Relaxed crystal structures

LiBC2O4F2 (Cmcm), relaxed in r2SCAN:
{"group": "Cmcm", "cell": {"a": 6.289, "b": 11.427, "c": 6.286}, "sites": [["Li", "4c", 0, 0.0302, 0.25], ["B", "4c", 0, 0.5988, 0.25], ["C", "8f", 0, 0.2117, 0.6286], ["O", "8f", 0, 0.1224, 0.5241], ["O", "8f", 0, 0.319, 0.5613], ["F", "8g", 0.1802, 0.5309, 0.25]]}

Li2B4O7 (C2), relaxed in r2SCAN:
{"group": "C2", "cell": {"a": 7.969, "b": 4.06, "c": 6.015, "beta": 105.19}, "sites": [["Li", "4c", 0.146, 0, 0.4072], ["B", "4c", 0.2264, 0.5246, 0.1338], ["B", "4c", 0.9453, 0.501, 0.2801], ["O", "4c", 0.0931, 0.3701, 0.2147], ["O", "4c", 0.3277, 0.7382, 0.3079], ["O", "2b", 0, 0.6831, 0.5], ["O", "4c", 0.8398, 0.7248, 0.085]]}

LiB3O5 (C2), relaxed in r2SCAN:
{"group": "C2", "cell": {"a": 8.024, "b": 3.996, "c": 8.215, "beta": 95.72}, "sites": [["Li", "4c", 0.1598, 0, 0.4354], ["B", "4c", 0.2728, 0.5226, 0.2398], ["B", "4c", 0.9733, 0.5027, 0.3438], ["B", "4c", 0.8566, 0.5225, 0.0487], ["O", "4c", 0.1289, 0.3726, 0.2989], ["O", "4c", 0.3517, 0.7409, 0.3633], ["O", "2b", 0, 0.6887, 0.5], ["O", "4c", 0.8894, 0.7296, 0.2027], ["O", "4c", 0.238, 0.7209, 0.0837], ["O", "2a", 0, 0.3803, 0]]}

LiB3CO3 (C2), relaxed in r2SCAN:
{"group": "C2", "cell": {"a": 9.31, "b": 3.956, "c": 7.326, "beta": 118.7}, "sites": [["Li", "4c", 0.256, 0.5, 0.1291], ["B", "2a", 0, -0.055, 0], ["B", "4c", -0.0008, 0.5893, 0.2895], ["B", "4c", 0.2151, 0.0768, 0.3743], ["B", "2b", 0, 0.0694, 0.5], ["O", "4c", 0.9187, 0.7266, 0.0897], ["O", "4c", 0.1316, 0.1481, 0.1613], ["O", "4c", 0.4257, 0.7983, 0.3146], ["C", "4c", 0.1387, 0.8074, 0.4647]]}

LiB3O5 (C2), relaxed in r2SCAN:
{"group": "C2", "cell": {"a": 7.635, "b": 4.197, "c": 10.786, "beta": 102.02}, "sites": [["Li", "4c", 0.0241, 0.03, 0.1255], ["B", "4c", 0.2923, 0.6727, 0.2842], ["B", "4c", 1.0687, 0.8909, 0.3992], ["B", "4c", 0.8262, 0.5361, -0.0353], ["O", "4c", -0.0292, 0.0702, 0.3014], ["O", "4c", 0.2327, 0.7721, 0.3901], ["O", "2b", 0, 0.8078, 0.5], ["O", "4c", 0.8161, 0.8046, 0.0471], ["O", "4c", 0.1856, 0.6792, 0.1699], ["O", "2a", 0, 0.3783, 0]]}

LiB3O5 (C2221), relaxed in r2SCAN:
{"group": "C222_1", "cell": {"a": 3.79, "b": 17.2, "c": 3.861}, "sites": [["Li", "4b", 0, 0.0528, 0.25], ["B", "4b", 0, 0.4485, 0.25], ["B", "4b", 0, 0.8534, 0.25], ["B", "4b", 0, 0.2494, 0.25], ["O", "4a", 0.3241, 0, 0], ["O", "8c", 0.2499, 0.896, 0.4311], ["O", "8c", 0.2089, 0.793, 0.0197]]}
